Relaxed structures: amorphous Ta79Si12La9 oxide

A learned potential made each cell by melting and quenching, and DFT then relaxed it at 0 K.

A cell of the glass, with its volume free (La3O70Si4Ta23), relaxed in r2SCAN+rVV10:
100
Lattice="11.159 0 0 0 11.159 0 0 0 11.159" pbc="T T T"
O 4.04 6.967 0.356
Ta 8.163 2.52 0.525
O 8.35 4.552 0.542
La 7.828 9.609 0.463
O 3.486 1.832 0.609
O 10.391 9.632 0.649
Ta 7.481 6.194 0.751
O 1.407 0.03 0.89
O 7.986 0.717 1.037
O 6.451 2.818 1.018
O 5.595 10.45 0.999
O 0.601 4.322 1.118
O 6.246 7.943 1.06
Ta 4.546 8.89 1.119
O 8.966 7.312 1.262
O 2.302 8.61 1.34
O 5.884 5.283 1.442
Si 2.371 1.11 1.584
O 9.669 2.619 1.841
Ta 0.77 9.519 1.903
La 2.156 6.245 2.224
La 5.685 1.245 2.385
O 3.43 0.318 2.531
O 1.509 2.119 2.529
O 0.072 7.736 2.511
Ta 10.984 3.547 2.783
O 4.223 9.076 2.917
O 10.531 10.839 2.886
O 10.087 5.16 3.029
O 7.565 6.307 3.085
Ta 9.484 7.023 3.157
Ta 5.884 5.352 3.316
O 4.182 6.016 3.457
O 1.539 4.409 3.586
O 8.744 8.757 3.597
O 1.563 9.764 3.618
O 3.947 2.849 3.738
O 6.403 3.531 3.695
O 7.511 11.146 3.816
Ta 3.247 10.404 4.193
Ta 9.401 10.45 4.221
Ta 2.314 2.734 4.429
O 11.128 2.608 4.552
O 5.065 10.95 4.64
O 2.468 0.848 4.975
O 8.776 3.617 4.961
O 10.242 6.97 4.967
Si 6.564 0.08 5.14
O 3.475 8.807 5.288
O 6.379 5.358 5.433
O 9.341 0.77 5.499
O 6.425 1.654 5.514
O 10.577 9.614 5.465
Ta 7.027 3.466 5.551
O 1.556 6.626 5.986
Ta 9.898 2.435 6.098
O 2.199 3.72 6.14
O 7.062 10.183 6.253
Ta 10.881 7.994 6.413
O 4.151 6.207 6.617
Ta 3.049 7.724 6.689
O 10.661 4.166 6.808
Ta 1.098 4.992 7.003
O 8.176 2.578 7.156
O 5.99 3.765 7.322
O 9.216 8.184 7.286
O 1.43 8.783 7.252
O 0.03 1.699 7.421
Ta 5.968 5.918 7.37
O 6.206 7.799 7.355
O 4.093 9.405 7.748
O 7.901 5.776 7.774
O 10.908 6.519 7.805
Ta 6.033 9.674 7.838
O 6.005 0.548 8.033
Ta 6.555 2.242 8.465
O 2.97 7.379 8.741
O 1.976 11.117 8.714
O 1.658 4.8 8.794
Ta 9.111 6.88 8.757
O 5.09 5.685 9.046
Ta 0.663 1.343 9.103
Ta 2.56 9.418 9.126
O 6.791 9.555 9.448
O 2.344 2.275 9.48
O 5.044 2.504 9.621
O 10.621 11.096 9.648
O 9.46 8.613 9.732
O 7.882 2.266 9.781
O 11.036 2.862 10.046
O 10.096 5.654 9.993
O 0.942 8.886 9.967
Ta 3.456 6.019 10.085
O 7.653 6.789 10.128
Si 10.665 9.559 10.216
Si 3.618 2.682 10.373
Ta 0.427 4.698 10.427
O 3.71 9.561 10.541
O 3.464 4.236 10.808
O 1.646 6.156 10.908

A cell of the glass, with its volume free (La2O69Si3Ta24), relaxed in r2SCAN+rVV10:
98
Lattice="11.276 0 0 0 11.276 0 0 0 11.276" pbc="T T T"
O 8.508 11.124 0.431
O 7.311 8.558 0.482
O 1.095 10.113 0.538
Ta 3.826 3.996 0.573
O 10.902 3.572 0.814
O 7.835 3.921 1.04
O 1.742 7.341 1.041
O 5.467 5.038 1.127
O 4.114 8.244 1.367
O 1.268 1.542 1.493
Ta 0.148 8.193 1.542
O 9.626 9.147 1.713
O 4.454 2.44 1.762
Ta 1.37 11 2.116
O 2.82 4.372 2.238
O 10.555 6.652 2.17
Ta 10.928 2.235 2.28
O 3.305 10.96 2.267
O 8.89 2.056 2.506
O 10.757 0.323 2.626
Si 8.222 3.554 2.558
O 5.797 11.093 2.617
Ta 4.89 9.372 2.65
La 8.348 10.867 2.818
O 0.808 9.318 2.915
Ta 4.378 1.233 3.109
O 9.536 4.419 3.051
O 6.317 8.353 3.13
O 6.893 3.813 3.428
La 5.724 6 3.408
Si 10.439 5.706 3.484
O 3.322 6.638 3.64
O 0.398 2.682 3.855
O 0.663 5.306 3.879
Ta 2.529 4.949 4.007
O 2.837 1.508 4.148
O 3.872 9.274 4.191
O 5.638 1.758 4.433
O 4.325 4.378 4.713
O 9.722 6.512 4.654
O 1.313 7.993 4.949
O 8.564 0.099 5.063
O 1.076 11.108 5.084
O 8.376 2.951 5.299
Ta 6.476 3.201 5.408
Ta 3.218 7.869 5.39
Ta 1.329 1.823 5.496
O 5.12 7.341 5.548
O 10.22 9.031 5.509
O 2.097 3.641 5.586
O 6.65 5.11 5.59
Si 9.467 7.617 5.816
O 7.856 7.704 5.874
O 2.7 6.06 6.04
Ta 0.781 9.493 5.98
O 10.763 1.814 6.131
Ta 8.922 1.377 6.283
O 2.669 9.138 6.653
Ta 3.613 4.548 6.847
Ta 6.45 6.692 6.817
O 5.013 3.152 6.867
O 7.021 1.959 7.004
O 1.963 1.526 7.209
O 10.136 7.118 7.227
O 4.899 5.696 7.63
O 7.928 5.778 7.798
O 0.381 9.638 7.87
O 9.053 0.533 7.999
O 6.336 8.084 8.091
O 2.687 3.849 8.273
Ta 5.797 2.414 8.629
Ta 9.391 6.281 8.792
O 4.09 1.623 8.94
Ta 2.22 2.057 9.114
O 6.939 3.843 9.063
O 10.916 5.172 9.172
O 0.364 2.628 9.402
O 1.695 0.196 9.605
O 6.689 1.06 9.554
Ta 0.737 9.879 9.701
O 7.61 9.925 9.675
Ta 8.463 0.479 9.799
O 8.724 7.747 9.761
O 2.024 8.435 9.853
Ta 6.477 8.292 9.969
O 10.18 10.523 10.011
O 9.114 2.239 10.235
O 4.669 8.565 10.232
Ta 10.362 3.67 10.306
O 8.773 4.986 10.283
O 6.436 6.393 10.331
O 5.235 3.388 10.555
O 2.645 2.959 10.822
Ta 6.798 4.633 10.858
O 3.388 5.712 10.879
O 10.862 8.327 10.926
Ta 3.185 7.548 11.074
Ta 9.03 9.219 11.145

A cell of the glass, with its volume free (La3O70Si4Ta23), relaxed in r2SCAN+rVV10:
100
Lattice="11.223 0 0 0 11.223 0 0 0 11.223" pbc="T T T"
O 7.659 5.051 0.021
Ta 11.016 0.497 0.492
Ta 7.008 8.86 0.52
O 3.18 11.152 0.455
Ta 6.542 1.351 0.67
Ta 9.411 5.024 0.721
O 6.958 10.752 0.832
Ta 2.97 1.833 0.923
O 8.859 8.735 0.938
Ta 10.684 8.059 1.249
O 4.934 1.753 1.455
O 2.966 5.489 1.636
O 6.183 7.627 1.739
O 11.064 10.244 1.722
O 1.866 3.163 1.807
O 7.677 1.977 1.971
O 10.865 1.805 2.053
O 9.925 6.345 2.15
O 1.163 7.381 2.224
O 9.093 3.999 2.307
O 2.586 1.012 2.832
Ta 9.215 2.286 3.206
Ta 2.218 6.319 3.243
O 3.85 7.311 3.324
O 10.176 8.447 3.299
Ta 1.097 2.486 3.386
O 9.312 0.284 3.465
Ta 5.798 7.093 3.514
O 7.596 6.317 3.583
Ta 10.722 10.301 3.787
Ta 9.435 6.645 4.044
O 1.539 9.715 3.961
O 10.718 3.144 4.148
O 2.113 4.283 4.085
O 0.527 0.715 4.237
O 6.426 0.353 4.317
O 0.226 6.165 4.3
O 5.237 5.439 4.387
O 6.052 8.571 4.627
Ta 2.397 11.207 4.574
O 8.132 2.362 4.791
O 2.287 2.088 5.1
O 5.6 2.894 5.097
Si 6.698 1.722 5.161
O 2.328 6.594 5.322
O 8.772 7.874 5.254
O 4.118 10.63 5.341
Si 2.33 3.619 5.615
O 10.497 9.975 5.611
O 9.684 5.522 5.744
Ta 6.214 10.192 5.67
Ta 5.432 4.563 6.019
O 7.256 4.925 6.249
Ta 0.421 5.946 6.257
O 7.89 9.921 6.327
O 1.007 4.027 6.468
O 3.61 3.986 6.466
O 1.927 10.994 6.498
O 6.516 1.025 6.651
Si 3.114 6.883 6.725
Ta 9.498 8.834 6.78
O 4.635 6.325 6.895
O 11.208 7.724 6.851
O 3.144 8.432 7.179
O 5.403 9.734 7.365
Ta 3.477 10.397 7.373
Ta 8.621 5.515 7.506
O 1.984 6.154 7.644
O 8.795 7.34 7.844
O 4.214 0.903 7.853
O 10.633 5.404 7.987
O 5.86 3.337 8.078
O 10.188 1.591 8.193
O 9.587 9.787 8.4
Ta 5.923 1.453 8.531
O 6.845 5.928 8.517
O 8.518 4.09 8.782
O 7.535 0.485 8.924
La 0.169 3.41 9.018
La 5.163 7.654 9.071
Ta 9.436 0.288 9.186
O 3.338 10.006 9.269
La 0.772 7.26 9.431
Ta 6.712 4.445 9.682
O 7.173 8.158 10.092
O 11.097 10.858 10.056
O 5.213 0.505 10.2
O 1.504 4.97 10.216
O 3.172 6.937 10.21
O 6.628 2.524 10.322
O 5.055 5.187 10.29
Si 4.158 10.501 10.6
O 3.474 3.194 10.938
O 10.344 3.775 11.032
Ta 3.172 5.205 11.001
O 5.039 9.225 11.049
O 9.27 0.99 11.052
O 1.261 1.555 11.141
O 10.296 6.605 11.069
O 0.663 8.592 11.188

A cell of the glass, with its volume free (La3O68Si3Ta23), relaxed in r2SCAN+rVV10:
97
Lattice="11.3369 0 0 0 11.3369 0 0 0 11.3369" pbc="T T T"
O 6.666 0.67 0.065
Ta 0.984 1.256 0.264
O 8.169 2.815 0.255
O 3.45 3.424 0.252
O 3.897 0.738 0.5
O 1.226 10.722 0.74
O 10.559 1.398 0.777
Ta 9.747 8.559 0.756
Si 7.16 1.873 1.078
O 5.048 7.66 1.422
O 9.909 10.365 1.438
O 1.515 5.037 1.459
O 0.088 8.102 1.506
O 5.795 2.504 1.677
Ta 1.678 9.159 1.724
O 1.896 1.865 1.807
Ta 3.856 2.417 1.754
O 8.093 1.349 2.296
O 8.745 8.158 2.301
Ta 9.833 0.604 2.433
O 3.396 9.974 2.381
O 2.357 7.51 2.732
O 3.297 3.746 2.986
Ta 2.478 5.629 2.958
O 0.756 10.038 3.234
Ta 5.329 7.374 3.259
O 3.728 1.195 3.507
O 11.04 1.495 3.537
O 6.064 10.83 3.599
O 4.318 5.913 3.684
O 7.026 6.787 3.654
O 10.057 5.952 3.767
Ta 4.075 10.719 3.941
Ta 8.946 7.31 4.037
O 9.137 10.859 3.954
La 1.532 2.526 4.318
O 1.429 5.09 4.332
O 4.755 8.731 4.438
O 10.426 8.435 4.825
Ta 7.519 10.584 4.751
Ta 0.638 9.597 5.044
O 2.612 10.268 5.068
O 7.701 8.83 5.3
O 1.511 8.1 5.776
O 8.755 6.621 5.923
O 4.747 0.001 5.98
La 0.053 6.241 5.956
O 0.132 3.642 6.053
O 7.542 0.372 6.211
O 0.182 10.969 6.225
O 8.826 2.624 6.45
O 3.621 3.042 6.514
O 2.938 6.034 6.61
O 5.759 7.258 6.654
La 3.663 8.359 6.682
Ta 7.522 7.525 7.075
O 2.308 0.906 7.179
Ta 4.164 1.235 7.188
Ta 10.265 3.345 7.408
O 5.9 2.198 7.603
Ta 3.551 4.636 7.575
Ta 7.645 1.626 7.676
O 7.263 9.254 7.912
O 10.274 5.18 7.953
Ta 0.716 0.171 8.123
O 11.101 1.882 8.175
O 0.508 7.18 8.224
O 7.562 6.034 8.316
O 5.163 4.966 8.428
O 9.298 7.905 8.448
O 1.68 9.732 8.374
O 10.39 10.643 8.608
O 7.843 0.223 8.875
O 4.462 0.474 8.931
O 8.523 2.939 8.916
O 2.393 4.394 8.967
Ta 8.78 9.747 9.014
O 3.322 7.704 9.101
Si 6.361 5.64 9.301
Ta 1.418 8.237 9.478
Ta 10.283 6.439 9.586
O 1.423 0.653 9.808
O 5.826 6.962 10.045
Si 8.369 3.786 10.33
O 6.927 4.546 10.325
O 9.67 4.708 10.338
O 11.07 8.556 10.334
O 0.698 6.084 10.407
O 4.93 9.528 10.749
Ta 5.063 11.334 10.664
O 0.923 3.087 10.843
O 8.479 9.51 10.788
Ta 1.938 4.643 10.95
Ta 4.265 7.591 10.931
O 9.21 7.002 11.063
O 3.482 5.933 11.194
O 2.415 8.436 11.323

A cell of the glass, with its volume free (La2O71Si4Ta24), relaxed in r2SCAN+rVV10:
101
Lattice="11.3815 0 0 0 11.3815 0 0 0 11.3815" pbc="T T T"
Ta 0.761 9.793 0.188
O 10.667 10.962 0.23
O 11.207 2.173 0.45
O 4.342 10.024 0.392
O 4.13 5.01 0.709
Ta 9.684 1.129 0.835
O 3.593 1.023 0.868
Ta 10.568 3.968 1.038
O 7.326 7.717 1.047
Ta 5.883 9.125 0.966
O 5.6 2.558 1.136
O 8.966 2.992 1.064
O 6.799 4.786 1.071
O 1.262 4.163 1.184
O 4.901 7.471 1.192
O 11.197 8.311 1.216
O 9.949 5.784 1.501
Ta 9.354 7.581 1.53
O 2.431 6.609 1.603
Ta 6.289 6.235 2.002
O 1.423 10.234 2.04
Ta 2.715 4.736 2.078
O 8.988 9.467 2.207
Ta 4.505 1.715 2.44
O 9.713 0.683 2.644
O 6.091 9.887 2.611
O 3.6 3.245 2.954
O 10.854 3.637 2.979
O 7.91 6.68 3.041
La 1.127 7.756 3.136
O 3.323 0.495 3.462
O 10.186 7.463 3.51
O 5.457 5.683 3.591
O 5.915 1.438 3.673
Ta 9.373 10.481 3.726
O 2.109 5.399 3.782
Ta 1.811 10.836 3.827
O 8.411 2.914 4.231
O 11.181 10.227 4.184
O 2.595 9.317 4.345
O 8.036 0.192 4.66
Ta 10.152 3.696 4.667
Ta 8.778 7.111 4.788
O 8.315 9.073 4.751
La 6.169 10.031 4.954
Ta 7.083 1.995 5.189
O 9.252 5.304 5.223
O 6.079 3.665 5.514
O 0.435 4.416 5.458
O 6.927 6.89 5.518
O 1.194 7.206 5.497
O 1.477 0.42 5.553
Ta 5.607 5.508 5.617
O 3.834 6.107 5.619
O 10.513 2.189 5.738
Ta 1.998 5.368 5.765
O 5.921 0.603 6.171
O 9.996 7.749 6.243
O 8.172 2.067 6.837
O 2.861 3.992 6.853
Ta 0.246 7.692 7.068
O 3.446 10.833 7.291
Ta 1.471 11.295 7.299
O 0.956 9.399 7.355
O 5.57 5.643 7.55
O 5.988 9.754 7.504
Ta 9.925 2.087 7.603
O 1.213 6.004 7.567
O 11.074 0.549 7.737
O 4.688 2.059 7.795
Ta 5.054 0.208 7.909
O 10.55 3.828 8.005
O 2.119 1.409 8.302
Ta 3.128 2.985 8.415
O 10.649 6.952 8.726
O 9.085 9.141 8.74
O 7.03 0.142 8.884
O 6.772 7.582 8.858
Ta 7.219 9.397 8.933
Si 5.742 6.326 9.002
Ta 0.283 5.008 9.166
O 1.53 3.682 9.312
O 9.134 1.724 9.354
O 4.364 6.895 9.679
Si 10.079 8.195 9.67
O 4.443 0.222 9.76
Si 7.681 1.263 9.911
O 4.133 3.553 9.938
O 0.026 9.043 9.948
O 6.697 2.531 10.049
O 6.366 5.267 10.023
O 1.631 6.075 10.258
O 10.565 4.709 10.612
O 6.777 9.638 10.706
O 2.022 10.996 10.706
Ta 5.676 3.782 11.048
O 9.301 7.691 10.956
Ta 3.061 6.839 11.12
Si 3.57 11.289 11.09
O 2.331 8.496 11.24
O 8.015 0.618 11.362

A cell of the glass, with its volume free (La3O68Si3Ta23), relaxed in r2SCAN+rVV10:
97
Lattice="10.9955 0 0 0 10.9955 0 0 0 10.9955" pbc="T T T"
O 2.85 2.047 0.028
O 7.285 0.005 0.058
O 3.068 9.455 0.348
O 7.302 5.484 0.372
O 2.537 6.819 0.811
O 6.616 3.06 0.914
Ta 4.149 8.016 0.884
O 0.578 8.62 1.108
O 1.406 0.297 1.153
Ta 7.762 7.634 1.219
O 5.968 8.494 1.324
La 10.272 4.744 1.408
Ta 1.506 2.317 1.612
La 8.366 1.226 1.681
O 4.606 5.213 1.71
O 8.532 9.149 1.93
O 1.784 4.245 1.968
Ta 6.405 4.671 1.967
O 9.187 6.728 2.12
O 10.747 2.404 2.165
Ta 0.699 9.819 2.526
Ta 2.883 5.701 2.603
O 3.943 7.525 2.728
O 8.258 4.362 2.847
O 6.824 6.494 2.785
O 10.187 10.89 2.886
O 2.663 1.897 3.094
O 4.708 10.611 3.261
O 1.506 6.751 3.35
O 5.843 3.667 3.536
O 7.502 10.841 3.54
O 2.131 10.232 3.593
O 10.448 5.51 3.828
Ta 8.585 6.009 3.944
O 10.808 8.602 3.939
Ta 8.9 9.695 3.903
La 5.644 8.582 3.972
Ta 3.528 0.606 4.177
O 3.279 4.892 4.276
O 8.062 8.038 4.355
Ta 0.48 6.933 5.014
O 4.857 1.734 5.074
Ta 5.987 3.212 5.301
O 4.994 6.563 5.333
O 7.482 5.002 5.37
O 9.178 10.648 5.578
O 9.518 6.517 5.683
O 2.325 7.055 5.701
O 7.605 2.25 5.837
O 2.951 0.074 5.954
O 1.215 4.918 6.023
Ta 3.31 5.487 6.118
O 5.613 8.868 6.277
O 4.896 4.187 6.389
O 1.022 2.205 6.455
O 9.855 3.965 6.537
O 0.211 8.067 6.6
Si 5.493 7.344 6.682
Ta 8.411 0.865 6.791
Si 0.436 3.696 6.788
Ta 8.581 5.32 7.008
O 0.36 10.582 7.279
Ta 1.922 0.676 7.378
O 6.931 6.873 7.392
O 6.963 0.215 7.649
O 4.325 6.665 7.618
Si 10.812 9.124 7.727
O 9.148 9.343 7.882
O 2.917 4.621 7.965
O 9.474 1.602 8.136
O 3.164 1.985 8.268
O 7.808 4.238 8.342
O 9.217 6.578 8.282
O 0.501 3.695 8.454
Ta 7.98 8.07 8.634
O 2.576 10.377 8.735
O 6.509 9.193 9.076
O 0.238 8.734 9.246
O 2.327 7.036 9.264
O 1.095 1.27 9.35
O 6.563 2.054 9.424
Ta 2.188 3.213 9.365
Ta 3.832 5.833 9.37
O 5.418 4.652 9.527
Ta 6.288 0.111 9.569
Ta 10.266 2.103 9.83
Ta 6.985 3.784 10.031
O 4.567 0.236 10.261
Ta 2.669 0.16 10.438
O 4.845 7.13 10.367
O 8.378 7.86 10.448
O 2.932 4.556 10.46
Ta 1.016 7.534 10.532
O 8.972 3.293 10.63
O 10.92 6.13 10.655
O 9.861 0.74 10.909
O 0.651 3.157 10.865
